Relaxed structures from a DFT study of Sn on P's site in In4AsP3 (P-43m)

They can include metastable forms and reference structures, such as a clean host or a free molecule. Learned potentials proposed many of the starting structures, and made any amorphous part.

A periodic cell (As6In24P17Sn, charge -1), relaxed in r2SCAN+rVV10:
48
Lattice="-5.9341 -5.9341 5.9341 -5.9341 5.9341 5.9341 -5.9341 0 -11.8683" pbc="T T T"
In -7.436 -1.501 -10.362
In -10.384 -1.546 -7.408
In -7.518 1.405 -7.376
P -8.857 -2.988 -5.961
As -5.945 -0.064 -5.888
P -8.94 2.945 -5.919
In -10.281 -4.525 -4.504
In -7.455 -1.542 -4.386
In -10.376 1.502 -4.409
Sn -11.866 -2.966 -2.972
P -8.854 0.049 -2.953
P -2.966 -0.019 -2.971
P -11.866 2.971 -2.971
P -5.943 -2.967 -2.916
In -7.466 -4.442 -1.503
In -4.431 -1.497 -1.494
In -13.357 1.502 -1.536
In -7.405 1.544 -1.514
In -10.362 4.432 -1.516
In -10.274 -1.422 -1.423
P -8.856 -2.962 0.05
As -5.939 0.005 0.005
As -11.855 0.051 0.039
P -8.897 2.973 -0.005
In -10.35 -4.45 1.488
In -13.35 -1.548 1.465
In -7.427 -1.493 1.544
In -4.403 1.494 1.495
In -10.371 1.555 1.533
In -7.436 4.437 1.486
P -11.839 -2.971 2.933
P -5.924 2.968 2.909
P -5.961 -2.972 2.993
P -14.782 -0.064 2.95
P -3.02 -0.066 2.972
P -8.901 0.034 2.963
In -7.451 -4.45 4.437
In -10.375 -1.491 4.385
In -7.428 1.555 4.394
In -4.408 4.394 4.376
P -8.946 -2.962 5.876
As -11.863 0.007 5.924
As -5.944 0.051 5.886
P -8.902 2.974 5.929
As -5.92 5.872 5.878
In -7.526 -1.426 7.349
In -10.394 1.548 7.44
P -8.944 0.049 8.876

A periodic cell (As6In24P17Sn, charge +1), relaxed in r2SCAN+rVV10:
48
Lattice="-5.9341 -5.9341 5.9341 -5.9341 5.9341 5.9341 -5.9341 0 -11.8683" pbc="T T T"
In -7.43 -1.479 -10.342
In -10.339 -1.536 -7.435
In -7.7 1.533 -7.312
P -8.736 -2.944 -6.059
As -5.92 0.082 -6.015
As -11.871 -0.085 -5.887
P -9.048 3.01 -5.846
In -10.161 -4.433 -4.646
In -7.389 -1.478 -4.454
In -10.407 1.454 -4.358
Sn -11.792 -2.947 -2.983
P -5.912 -2.938 -2.977
P -8.862 -0.014 -2.97
P -2.968 -0.032 -2.987
P -5.961 2.943 -3.016
P -11.855 2.988 -2.98
In -13.281 1.448 -1.58
In -10.344 4.468 -1.562
In -7.406 -4.415 -1.519
In -4.404 -1.516 -1.491
In -7.433 1.52 -1.514
In -10.156 -1.485 -1.308
As -11.825 0.002 0.022
As -5.956 -0.025 -0.02
P -8.915 2.987 -0.045
P -8.774 -3.007 0.108
In -10.341 -4.433 1.51
In -13.367 -1.513 1.486
In -10.335 1.548 1.514
In -4.488 1.486 1.482
In -7.448 4.404 1.483
In -7.385 -1.491 1.576
P -14.796 0.031 2.929
P -5.904 -2.981 2.995
P -8.897 0.013 2.971
P -3.011 0.015 2.953
P -5.958 2.938 2.964
In -10.429 -1.484 4.345
In -7.452 -4.445 4.383
In -4.497 4.428 4.407
In -7.449 1.493 4.462
P -9.042 -3.04 5.797
As -5.95 -5.911 5.92
As -11.863 -0.007 5.93
P -8.879 2.974 5.967
In -7.729 -1.535 7.262
In -10.366 1.514 7.434
P -8.93 -0.019 8.906

A periodic cell (As6In24P17Sn, charge +1, atomic moments summing to 1.2 μB), relaxed in r2SCAN+rVV10:
48
Lattice="-5.9341 -5.9341 5.9341 -5.9341 5.9341 5.9341 -5.9341 0 -11.8683" pbc="T T T"
In -7.45 -1.498 -10.341
In -7.683 1.419 -7.348
P -8.796 -2.954 -5.992
As -5.913 0.034 -5.984
As -11.883 -5.899 -5.897
As -11.886 -0.028 -5.914
P -8.999 2.981 -5.891
In -10.114 -4.511 -4.526
In -7.38 -1.5 -4.448
In -10.404 1.489 -4.391
Sn -11.865 -2.975 -2.976
P -2.965 -0.016 -2.97
P -8.813 0.051 -3.013
P -11.864 2.982 -2.974
In -13.326 1.49 -1.557
In -4.418 -1.514 -1.509
In -7.405 1.548 -1.507
In -10.345 4.435 -1.538
In -10.099 -1.394 -1.402
P -8.814 -3.002 0.042
As -11.847 -0.025 -0.028
As -5.947 -0.014 -0.017
P -8.904 2.973 -0.019
In -10.336 -4.439 1.5
In -13.336 -1.569 1.468
In -7.416 -1.487 1.543
In -10.346 1.514 1.497
In -4.475 1.492 1.504
In -7.449 4.417 1.503
P -11.837 -2.982 2.937
P -5.964 -2.979 2.989
P -14.735 -0.06 2.962
P -3.063 -0.057 2.96
P -8.902 0.01 2.963
P -11.851 2.964 2.957
P -5.951 2.963 2.971
In -7.464 -4.435 4.428
In -10.392 -1.484 4.386
In -13.328 1.489 4.422
In -7.455 1.512 4.434
In -4.483 4.438 4.434
In -4.461 -1.566 4.457
P -8.991 -3 5.882
As -11.857 -0.012 5.947
P -8.896 2.976 5.945
In -7.702 -1.4 7.331
In -10.398 1.552 7.433
P -8.985 0.054 8.932

A periodic cell (As6In24P17Sn, charge +3), relaxed in r2SCAN+rVV10:
48
Lattice="-5.9341 -5.9341 5.9341 -5.9341 5.9341 5.9341 -5.9341 0 -11.8683" pbc="T T T"
In -7.618 1.372 -7.419
P -8.692 -2.855 -6.107
P -8.943 3.003 -5.985
As -11.826 -0.043 -5.905
As -5.979 0.004 -5.878
In -9.923 -4.7 -5.093
In -10.334 1.532 -4.459
In -7.388 -1.543 -4.324
P -11.81 3.019 -3.055
P -3.041 0.017 -2.951
P -8.78 0.128 -3.021
Sn -11.126 -3.647 -2.581
In -13.227 1.511 -1.659
In -4.432 -1.518 -1.481
In -7.417 1.604 -1.466
In -7.403 -4.414 -1.44
In -10.037 -1.268 -1.405
In -10.436 4.41 -1.447
As -11.867 -0.009 -0.041
As -5.973 -0.005 -0.03
As -0.105 0.003 -0.028
P -8.938 2.989 0.011
P -8.886 -2.989 0.074
In -13.41 -1.5 1.468
In -7.436 -1.454 1.55
In -1.567 -1.513 1.546
In -10.354 1.504 1.521
In -4.521 1.499 1.495
In -7.521 4.449 1.541
In -10.43 -4.393 1.556
P -5.976 -2.988 2.947
P -3.085 -0.033 2.933
P -11.916 -2.881 2.976
P -8.909 0.013 2.988
P -14.997 0.154 3.028
P -11.852 2.922 3.012
P -6.006 2.954 2.951
In -7.495 -4.403 4.364
In -4.485 -1.558 4.381
In -10.395 -1.457 4.416
In -4.514 4.39 4.375
In -7.448 1.494 4.454
P -8.985 -3.017 5.898
P -8.899 2.964 5.944
As -11.899 -0.035 5.977
In -7.784 -1.267 7.185
In -10.402 1.534 7.41
P -8.963 0.04 8.949

A periodic cell (As6In24P17Sn, charge +3, atomic moments summing to 1.1 μB), relaxed in r2SCAN+rVV10:
48
Lattice="-5.9341 -5.9341 5.9341 -5.9341 5.9341 5.9341 -5.9341 0 -11.8683" pbc="T T T"
In -7.463 -1.503 -10.33
In -7.733 1.386 -7.229
P -8.767 -2.926 -6.024
As -5.874 0.059 -5.991
As -11.872 -0.046 -5.909
P -9.025 3.01 -5.862
In -10.054 -4.546 -4.64
In -7.356 -1.5 -4.454
In -10.427 1.479 -4.368
Sn -11.867 -2.938 -2.986
P -8.833 0.007 -3.026
P -2.965 -0.024 -2.967
P -5.935 2.941 -3
P -11.866 2.997 -2.973
In -13.306 1.476 -1.583
In -4.408 -1.518 -1.502
In -7.416 1.526 -1.502
In -10.337 4.43 -1.547
In -10.026 -1.39 -1.3
As -11.86 -0.049 -0.04
As -5.943 -0.022 -0.015
P -8.906 2.967 -0.039
P -8.776 -3.025 0.078
In -10.325 -4.43 1.533
In -13.348 -1.553 1.491
In -10.316 1.506 1.487
In -4.505 1.519 1.509
In -7.463 4.411 1.498
In -7.385 -1.481 1.568
P -11.826 2.962 2.937
P -5.934 -2.988 2.993
P -14.755 -0.007 2.976
P -8.902 -0.007 2.965
P -3.036 0.001 2.95
P -5.975 2.965 2.991
In -7.473 -4.426 4.4
In -4.449 -1.55 4.434
In -10.424 -1.481 4.361
In -13.294 1.512 4.418
In -7.484 1.509 4.444
In -4.505 4.442 4.441
P -9.025 -3.019 5.846
As -11.861 -0.024 5.948
As -5.988 -5.871 5.986
P -8.898 2.973 5.963
In -7.772 -1.386 7.229
In -10.393 1.534 7.424
P -8.972 0.016 8.937

A periodic cell (As6In24P17Sn, atomic moments summing to 0.6 μB), relaxed in r2SCAN+rVV10:
48
Lattice="-5.9341 -5.9341 5.9341 -5.9341 5.9341 5.9341 -5.9341 0 -11.8683" pbc="T T T"
In -7.433 -1.487 -10.353
In -10.36 -1.539 -7.424
In -7.615 1.474 -7.333
P -8.791 -2.964 -6.016
As -5.933 0.009 -5.95
P -9 2.98 -5.879
In -10.215 -4.467 -4.581
In -7.416 -1.51 -4.424
In -10.397 1.472 -4.386
Sn -11.84 -2.954 -2.978
P -5.925 -2.956 -2.952
P -8.861 0.011 -2.966
P -2.966 -0.026 -2.979
P -11.862 2.979 -2.979
P -5.935 2.953 -3.013
In -13.316 1.47 -1.562
In -7.431 -4.431 -1.515
In -4.418 -1.507 -1.495
In -7.422 1.53 -1.52
In -10.356 4.453 -1.543
In -10.201 -1.467 -1.361
As -11.836 0.019 0.022
As -5.947 -0.008 -0.011
P -8.906 2.982 -0.032
P -8.806 -2.99 0.082
In -10.345 -4.443 1.499
In -13.36 -1.528 1.473
In -10.35 1.549 1.514
In -4.447 1.493 1.486
In -7.443 4.423 1.48
In -7.402 -1.489 1.561
P -14.791 -0.012 2.936
P -5.944 2.957 2.935
P -5.928 -2.976 2.992
P -8.898 0.026 2.963
P -3.014 -0.02 2.961
In -7.452 -4.446 4.407
In -10.403 -1.486 4.359
In -7.439 1.528 4.426
In -4.455 4.414 4.391
P -8.998 -3.001 5.83
As -11.86 -0.001 5.924
As -5.945 -0.012 5.923
P -8.891 2.978 5.947
As -5.935 5.92 5.9
In -7.629 -1.485 7.291
In -10.376 1.53 7.435
P -8.934 0.011 8.886

A periodic cell (As6In24P17Sn, charge +2, atomic moments summing to 1.7 μB), relaxed in r2SCAN+rVV10:
48
Lattice="-5.9341 -5.9341 5.9341 -5.9341 5.9341 5.9341 -5.9341 0 -11.8683" pbc="T T T"
In -7.654 1.319 -7.276
P -8.84 -2.947 -5.975
As -5.881 -0.009 -5.94
P -8.957 2.984 -5.917
In -10.142 -4.615 -4.612
In -7.398 -1.523 -4.427
In -10.391 1.506 -4.399
Sn -11.866 -2.961 -2.98
P -8.829 0.041 -3.011
P -2.965 -0.012 -2.976
P -11.865 2.984 -2.978
In -13.34 1.508 -1.555
In -7.399 -4.427 -1.521
In -4.416 -1.502 -1.51
In -7.403 1.541 -1.503
In -10.339 4.409 -1.531
In -10.125 -1.336 -1.347
P -8.83 -2.991 0.029
As -11.876 0.015 0.002
As -5.935 -0.008 -0.016
As -0.046 -0.013 -0.018
P -8.894 2.964 -0.018
In -10.33 -4.425 1.513
In -13.335 -1.56 1.481
In -7.409 -1.479 1.533
In -10.333 1.526 1.508
In -4.467 1.51 1.502
In -7.45 4.43 1.492
P -11.841 -2.979 2.943
P -3.033 -0.043 2.939
P -5.956 2.965 2.95
P -5.958 -2.979 2.973
P -14.763 -0.046 2.973
P -8.901 0.003 2.957
P -11.845 2.966 2.965
In -7.468 -4.425 4.405
In -4.462 -1.556 4.43
In -10.393 -1.477 4.384
In -7.47 1.529 4.409
In -4.46 4.412 4.401
P -8.969 -2.989 5.883
As -11.867 -0.007 5.933
As -5.92 0.018 5.908
P -8.907 2.968 5.934
In -7.673 -1.332 7.256
In -10.4 1.543 7.417
In -7.457 4.41 7.446
P -8.966 0.044 8.919

A periodic cell (As12In48P35Sn, atomic moments summing to 0.6 μB), relaxed in r2SCAN+rVV10:
96
Lattice="5.9341 11.8683 5.9341 5.9341 5.9341 -11.8683 -5.9341 11.8683 -5.9341" pbc="T T T"
P 2.959 11.874 -14.835
In 4.417 13.375 -13.37
In 1.5 16.294 -13.386
In 4.416 19.312 -13.368
As 5.915 11.868 -11.866
P 2.954 14.839 -11.872
As -0.009 17.79 -11.854
As 5.926 17.798 -11.863
As 5.931 23.744 -11.861
P 3.006 20.776 -11.82
In 4.269 10.424 -10.402
In 1.455 13.417 -10.38
In 4.417 16.29 -10.361
In 1.5 19.325 -10.361
In 7.435 19.302 -10.359
In 7.431 13.362 -10.347
In -1.539 16.294 -10.346
In 4.444 22.237 -10.336
Sn 5.951 8.906 -8.905
P 2.889 11.935 -8.906
P 5.924 14.83 -8.899
P -0.025 14.857 -8.905
P 2.949 17.795 -8.907
P 8.899 17.799 -8.899
P 5.925 20.755 -8.903
P 2.959 23.745 -8.9
P 5.927 26.706 -8.906
In 1.487 10.372 -7.459
In -1.503 13.372 -7.454
In 4.414 19.3 -7.452
In 7.407 22.233 -7.474
In 4.262 7.306 -7.366
In 4.419 13.367 -7.442
In 1.497 16.29 -7.444
In 7.435 16.291 -7.445
In 10.355 19.315 -7.439
In 1.5 22.235 -7.445
In 4.413 25.252 -7.446
In 7.528 10.45 -7.343
P 8.844 20.772 -5.983
As -0.013 5.945 -5.927
P 2.929 8.916 -5.917
As -0.01 11.866 -5.934
As 5.936 11.916 -5.887
P -2.96 14.817 -5.943
P 2.952 14.826 -5.936
P 8.896 14.836 -5.933
As -0.017 17.783 -5.939
As 5.914 17.788 -5.942
P 2.96 20.763 -5.946
As 5.922 23.741 -5.948
In -4.345 13.216 -4.488
In 1.502 19.29 -4.453
In 7.415 19.315 -4.451
In 1.492 7.432 -4.403
In -1.47 10.315 -4.435
In 4.431 10.369 -4.428
In 1.494 13.373 -4.424
In 7.432 13.414 -4.395
In -1.527 16.288 -4.416
In 4.406 16.29 -4.433
In 10.363 16.295 -4.443
In 4.421 22.228 -4.447
P 2.949 5.931 -2.951
P 5.921 8.899 -2.961
P -2.904 11.799 -2.962
P 2.951 11.857 -2.967
P -0.01 14.832 -2.961
P 8.827 17.747 -2.996
P -2.925 17.845 -2.951
P 2.954 17.796 -2.971
P 0.016 20.761 -3.003
P 5.922 20.768 -2.977
P 2.974 23.739 -2.981
P 0.012 8.884 -2.948
P 5.891 14.836 -2.95
In 1.52 22.202 -1.555
In 1.486 4.41 -1.489
In 4.416 7.441 -1.499
In 1.501 10.359 -1.494
In 4.399 13.366 -1.5
In 1.492 16.298 -1.504
In 7.388 16.273 -1.492
In -1.479 19.345 -1.507
In 4.416 19.304 -1.52
As 0.002 23.684 -0.061
P 2.955 8.893 0.01
As 5.923 11.866 -0.002
P 2.953 14.836 0.005
P 8.886 14.84 -0.001
P 2.969 20.767 -0.011
In 4.419 10.358 1.507
In 7.431 13.372 1.506
In 4.413 16.299 1.508
In 1.508 19.318 1.501
P 5.925 14.835 2.962

A periodic cell (As12In48P35Sn, charge -1), relaxed in r2SCAN+rVV10:
96
Lattice="5.9341 11.8683 5.9341 5.9341 5.9341 -11.8683 -5.9341 11.8683 -5.9341" pbc="T T T"
In 1.502 16.311 -13.382
In 4.413 19.304 -13.377
P 2.96 14.842 -11.877
As 5.932 17.796 -11.867
As 5.935 23.739 -11.865
As -0.016 17.756 -11.829
P 3.005 20.772 -11.829
In 4.345 10.431 -10.432
In 1.491 13.399 -10.374
In 7.439 13.356 -10.359
In 4.426 16.286 -10.362
In 1.503 19.305 -10.376
In 7.437 19.295 -10.356
In -1.514 16.274 -10.331
In 4.442 22.227 -10.343
Sn 5.935 8.888 -8.901
P -2.946 11.857 -8.913
P 2.923 11.907 -8.912
P 0.01 14.831 -8.903
P 5.935 14.825 -8.9
P 2.966 17.796 -8.905
P 0 20.763 -8.903
P 5.932 20.757 -8.903
P 2.969 23.741 -8.898
P 8.894 23.737 -8.902
P 5.935 26.701 -8.902
In -1.467 13.36 -7.467
In 7.422 22.222 -7.464
In 4.335 7.361 -7.368
In 1.528 10.349 -7.444
In 7.523 10.436 -7.373
In 4.428 13.357 -7.443
In 1.512 16.287 -7.446
In 7.442 16.284 -7.44
In 4.431 19.295 -7.448
In 10.363 19.301 -7.426
In 1.507 22.226 -7.448
In 4.422 25.249 -7.437
P -2.911 14.812 -5.984
P 8.862 20.77 -5.973
As -0.01 5.927 -5.914
P 2.917 8.877 -5.88
As 0.014 11.853 -5.942
As 5.946 11.903 -5.89
P 2.968 14.827 -5.934
P 8.909 14.834 -5.926
As -0.001 17.785 -5.944
As 5.936 17.791 -5.931
P 2.973 20.759 -5.946
As 5.935 23.736 -5.943
In -4.337 13.296 -4.505
In 1.512 19.288 -4.452
In 1.484 7.427 -4.385
In -1.473 10.334 -4.438
In 4.427 10.352 -4.442
In 1.504 13.369 -4.428
In 7.433 13.404 -4.398
In -1.519 16.287 -4.428
In 4.424 16.286 -4.429
In 10.364 16.308 -4.424
In 7.455 19.301 -4.426
In 4.438 22.218 -4.44
P 2.958 5.918 -2.951
P 0 8.898 -2.955
P -2.917 11.815 -2.982
P 2.959 11.851 -2.969
P -0.004 14.828 -2.965
P -2.914 17.846 -2.957
P 2.965 17.792 -2.97
P 0.028 20.761 -3.002
P 5.941 20.759 -2.969
P 5.899 14.825 -2.941
P 8.846 17.741 -2.95
In 1.502 4.413 -1.485
In 4.425 7.435 -1.51
In -1.517 7.462 -1.522
In 1.504 10.354 -1.502
In 4.403 13.354 -1.502
In 1.499 16.291 -1.506
In 7.401 16.266 -1.49
In -1.474 19.344 -1.513
In 4.433 19.297 -1.512
In 1.521 22.205 -1.543
As -0.013 5.967 -0.037
P 2.966 8.892 0.003
As 5.933 11.86 -0.001
P 2.956 14.825 0.006
P 8.892 14.828 0.013
P 2.978 20.761 -0.011
As 0.019 23.684 -0.044
In 4.427 10.352 1.504
In 7.439 13.363 1.514
In 4.417 16.285 1.515
In 1.511 19.313 1.501
P 2.972 11.856 2.97
P 5.932 14.825 2.973

A periodic cell (As12In48P35Sn, charge +1, atomic moments summing to 1.2 μB), relaxed in r2SCAN+rVV10:
96
Lattice="5.9341 11.8683 5.9341 5.9341 5.9341 -11.8683 -5.9341 11.8683 -5.9341" pbc="T T T"
P 2.962 11.874 -14.833
In 4.405 13.379 -13.361
In 1.496 16.301 -13.387
As 5.936 5.951 -11.852
As 5.92 11.864 -11.85
P 2.957 14.855 -11.869
As -0.008 17.815 -11.874
P 3.038 20.748 -11.815
In 4.213 10.447 -10.449
In 1.464 13.423 -10.386
In -1.536 16.308 -10.354
In 4.43 16.301 -10.363
In 1.498 19.321 -10.354
In 7.439 13.376 -10.349
In 4.462 22.249 -10.33
Sn 5.929 8.905 -8.894
P -2.961 11.888 -8.906
P 2.887 11.93 -8.89
P 5.937 14.842 -8.903
P -0.002 14.876 -8.913
P 2.962 17.804 -8.912
P 5.935 20.754 -8.903
P 2.961 23.743 -8.907
P 5.929 26.705 -8.901
In -1.473 13.38 -7.475
In 4.433 13.377 -7.457
In 7.399 22.251 -7.471
In 1.472 10.37 -7.444
In 1.519 16.303 -7.44
In 7.443 16.299 -7.441
In 4.415 19.309 -7.448
In 1.505 22.239 -7.441
In 4.404 25.26 -7.443
In 4.214 7.338 -7.341
In 7.654 10.449 -7.347
As 5.939 11.858 -5.951
P -2.901 14.866 -5.976
P 8.822 20.753 -5.987
P 2.95 2.982 -5.933
P -2.964 8.913 -5.933
P 2.894 8.922 -5.886
As -0.01 11.88 -5.927
P 2.967 14.825 -5.943
P 8.907 14.845 -5.933
As 0.02 17.817 -5.939
As 5.911 17.791 -5.948
P 2.968 20.778 -5.943
As 5.915 23.754 -5.944
In -4.216 13.278 -4.517
In 1.466 7.423 -4.391
In -1.466 10.324 -4.429
In 4.433 10.355 -4.428
In 1.514 13.374 -4.428
In 7.442 13.385 -4.432
In -1.465 16.31 -4.425
In 4.411 16.292 -4.434
In 10.36 16.3 -4.415
In 1.521 19.321 -4.43
In 7.391 19.307 -4.437
In 4.418 22.239 -4.438
P -0.005 2.975 -2.968
P 2.956 5.941 -2.952
P 5.932 8.907 -2.962
P 2.968 11.86 -2.975
P 0.019 14.839 -2.963
P 5.897 14.81 -2.982
P 2.966 17.804 -2.969
P 8.817 17.755 -2.985
P -2.887 17.863 -2.976
P 0.032 20.8 -2.973
P 5.913 20.777 -2.97
P 0.001 8.89 -2.929
P -2.893 11.824 -2.94
In 1.491 4.424 -1.5
In 4.431 7.443 -1.502
In 1.528 10.353 -1.501
In -1.457 13.372 -1.494
In 4.41 13.361 -1.502
In 1.515 16.303 -1.499
In 7.378 16.256 -1.504
In 4.417 19.31 -1.509
In -1.453 19.361 -1.494
In 1.527 22.251 -1.508
P 2.974 8.891 0.011
As 0.029 11.855 0.011
As 5.93 11.871 0.001
P 2.967 14.835 0.003
As 0.012 17.813 0.007
As 5.919 17.804 0.001
In 4.429 10.364 1.509
In 1.523 13.371 1.514
In 7.432 13.38 1.507
In 4.416 16.298 1.509
In 1.514 19.323 1.508
P 2.979 11.866 2.977
In 4.429 13.388 4.427

A periodic cell (As12In48P35Sn, atomic moments summing to 0.6 μB), relaxed in r2SCAN+rVV10:
96
Lattice="5.9341 11.8683 5.9341 5.9341 5.9341 -11.8683 -5.9341 11.8683 -5.9341" pbc="T T T"
P 2.961 11.869 -14.829
In 4.413 13.373 -13.36
In 1.497 16.299 -13.384
In 4.425 19.305 -13.369
P 2.953 14.84 -11.868
As -0.022 17.81 -11.88
As 5.932 17.798 -11.863
As 5.937 23.746 -11.863
As 5.917 11.853 -11.847
P 2.993 20.784 -11.848
In 4.236 10.46 -10.39
In 1.455 13.418 -10.38
In -1.533 16.306 -10.356
In 4.417 16.295 -10.36
In 1.489 19.328 -10.376
In 7.439 19.301 -10.358
In 7.431 13.372 -10.349
In 4.439 22.241 -10.345
Sn 5.95 8.889 -8.896
P -2.956 11.871 -8.913
P 2.871 11.941 -8.876
P 5.923 14.837 -8.9
P -0.016 14.865 -8.911
P 2.945 17.806 -8.919
P 8.901 17.8 -8.897
P 5.924 20.757 -8.905
P 2.954 23.743 -8.904
P 5.928 26.704 -8.905
In -1.483 13.373 -7.467
In 4.408 19.301 -7.452
In 7.411 22.232 -7.462
In 4.233 7.336 -7.409
In 1.483 10.354 -7.432
In 7.564 10.489 -7.397
In 4.422 13.379 -7.435
In 1.502 16.298 -7.446
In 7.437 16.292 -7.441
In 10.366 19.306 -7.432
In 1.496 22.232 -7.444
In 4.41 25.252 -7.445
P -2.931 14.812 -5.962
P 8.849 20.757 -5.961
P 2.905 8.891 -5.894
As -0.011 11.866 -5.929
As 5.933 11.894 -5.912
P 2.948 14.834 -5.936
P 8.897 14.836 -5.934
As -0.01 17.792 -5.943
As 5.906 17.788 -5.948
P 2.957 20.765 -5.947
As 5.919 23.74 -5.947
In -4.305 13.249 -4.479
In 1.477 7.418 -4.39
In -1.468 10.311 -4.432
In 4.423 10.351 -4.44
In 1.494 13.372 -4.425
In 7.425 13.4 -4.41
In -1.514 16.286 -4.427
In 4.404 16.289 -4.43
In 10.359 16.296 -4.432
In 1.502 19.293 -4.449
In 7.405 19.295 -4.436
In 4.419 22.224 -4.442
P 5.919 8.9 -2.964
P -2.896 11.793 -2.96
P 2.95 11.851 -2.978
P -0.009 14.833 -2.963
P 5.88 14.817 -2.961
P 8.799 17.717 -2.987
P 2.953 17.798 -2.972
P -2.887 17.879 -2.974
P 0.029 20.781 -2.998
P 5.92 20.767 -2.973
P 2.946 5.922 -2.944
P 0.001 8.878 -2.936
In 1.494 4.399 -1.483
In 4.415 7.437 -1.502
In 1.503 10.357 -1.5
In 4.393 13.351 -1.504
In 7.37 16.247 -1.489
In 1.496 16.296 -1.505
In 4.416 19.3 -1.516
In -1.457 19.362 -1.503
In 1.525 22.218 -1.536
P 2.955 8.896 0.004
As 5.922 11.868 -0.001
P 2.954 14.831 0
P 8.885 14.837 0.003
As 5.913 17.803 0.007
P 2.971 20.766 -0.008
As 0.011 23.7 -0.031
In 4.42 10.356 1.506
In 7.433 13.369 1.511
In 4.411 16.291 1.509
In 1.512 19.316 1.507
P 5.924 14.833 2.965

A periodic cell (As6In24P17Sn, charge +2, net moment 3 μB), relaxed in HSE06:
48
Lattice="-5.9341 -5.9341 5.9341 -5.9341 5.9341 5.9341 -5.9341 0 -11.8683" pbc="T T T"
In -7.67 1.296 -7.254
P -8.842 -2.943 -5.975
As -5.881 -0.014 -5.934
P -8.954 2.986 -5.916
In -10.126 -4.638 -4.636
In -7.396 -1.527 -4.419
In -10.393 1.511 -4.398
Sn -11.865 -2.959 -2.98
P -8.833 0.042 -3.016
P -2.966 -0.012 -2.977
P -11.866 2.986 -2.977
In -13.34 1.511 -1.556
In -4.417 -1.499 -1.509
In -7.403 1.539 -1.501
In -10.341 4.407 -1.53
In -10.11 -1.311 -1.322
P -8.834 -2.994 0.028
As -11.884 0.017 0.006
As -5.935 -0.007 -0.014
As -0.048 -0.015 -0.023
P -8.893 2.967 -0.018
In -10.333 -4.423 1.516
In -13.334 -1.56 1.489
In -7.413 -1.479 1.531
In -10.332 1.527 1.506
In -4.47 1.51 1.502
In -7.449 4.433 1.49
P -11.843 -2.98 2.947
P -3.029 -0.044 2.936
P -5.96 2.965 2.948
P -5.958 -2.98 2.967
P -14.766 -0.045 2.977
P -8.9 0.006 2.958
P -11.839 2.964 2.966
In -7.466 -4.424 4.4
In -4.464 -1.558 4.421
In -10.389 -1.479 4.384
In -13.33 1.509 4.413
In -7.466 1.528 4.41
In -4.465 4.407 4.398
P -8.965 -2.993 5.886
As -11.866 -0.007 5.929
As -5.911 0.018 5.905
P -8.908 2.968 5.932
In -7.688 -1.308 7.233
In -10.398 1.54 7.415
In -7.455 4.407 7.443
P -8.965 0.042 8.925

A periodic cell (As6In24P17Sn, charge +1, net moment 2 μB), relaxed in HSE06:
48
Lattice="-5.9341 -5.9341 5.9341 -5.9341 5.9341 5.9341 -5.9341 0 -11.8683" pbc="T T T"
In -7.45 -1.498 -10.341
In -7.683 1.419 -7.348
P -8.796 -2.954 -5.992
As -5.913 0.034 -5.984
As -11.883 -5.899 -5.897
As -11.886 -0.028 -5.914
P -8.999 2.981 -5.891
In -10.114 -4.511 -4.526
In -7.38 -1.5 -4.448
In -10.404 1.489 -4.391
Sn -11.865 -2.975 -2.976
P -2.965 -0.016 -2.97
P -8.813 0.051 -3.013
P -11.864 2.982 -2.974
In -13.326 1.49 -1.557
In -4.418 -1.514 -1.509
In -7.405 1.548 -1.507
In -10.345 4.435 -1.538
In -10.099 -1.394 -1.402
P -8.814 -3.002 0.042
As -11.847 -0.025 -0.028
As -5.947 -0.014 -0.017
P -8.904 2.973 -0.019
In -10.336 -4.439 1.5
In -13.336 -1.569 1.468
In -7.416 -1.487 1.543
In -10.346 1.514 1.497
In -4.475 1.492 1.504
In -7.449 4.417 1.503
P -11.837 -2.982 2.937
P -5.964 -2.979 2.989
P -14.735 -0.06 2.962
P -3.063 -0.057 2.96
P -8.902 0.01 2.963
P -11.851 2.964 2.957
P -5.951 2.963 2.971
In -7.464 -4.435 4.428
In -10.392 -1.484 4.386
In -13.328 1.489 4.422
In -7.455 1.512 4.434
In -4.483 4.438 4.434
In -4.461 -1.566 4.457
P -8.991 -3 5.882
As -11.857 -0.012 5.947
P -8.896 2.976 5.945
In -7.702 -1.4 7.331
In -10.398 1.552 7.433
P -8.985 0.054 8.932

A periodic cell (As6In24P17Sn, net moment 1 μB), relaxed in HSE06:
48
Lattice="-5.9341 -5.9341 5.9341 -5.9341 5.9341 5.9341 -5.9341 0 -11.8683" pbc="T T T"
In -7.433 -1.487 -10.353
In -10.36 -1.539 -7.424
In -7.615 1.474 -7.333
P -8.791 -2.964 -6.016
As -5.933 0.009 -5.95
P -9 2.98 -5.879
In -10.215 -4.467 -4.581
In -7.416 -1.51 -4.424
In -10.397 1.472 -4.386
Sn -11.84 -2.954 -2.978
P -5.925 -2.956 -2.952
P -8.861 0.011 -2.966
P -2.966 -0.026 -2.979
P -11.862 2.979 -2.979
P -5.935 2.953 -3.013
In -13.316 1.47 -1.562
In -7.431 -4.431 -1.515
In -4.418 -1.507 -1.495
In -7.422 1.53 -1.52
In -10.356 4.453 -1.543
In -10.201 -1.467 -1.361
As -11.836 0.019 0.022
As -5.947 -0.008 -0.011
P -8.906 2.982 -0.032
P -8.806 -2.99 0.082
In -10.345 -4.443 1.499
In -13.36 -1.528 1.473
In -10.35 1.549 1.514
In -4.447 1.493 1.486
In -7.443 4.423 1.48
In -7.402 -1.489 1.561
P -14.791 -0.012 2.936
P -5.944 2.957 2.935
P -5.928 -2.976 2.992
P -8.898 0.026 2.963
P -3.014 -0.02 2.961
In -7.452 -4.446 4.407
In -10.403 -1.486 4.359
In -7.439 1.528 4.426
In -4.455 4.414 4.391
P -8.998 -3.001 5.83
As -11.86 -0.001 5.924
As -5.945 -0.012 5.923
P -8.891 2.978 5.947
As -5.935 5.92 5.9
In -7.629 -1.485 7.291
In -10.376 1.53 7.435
P -8.934 0.011 8.886
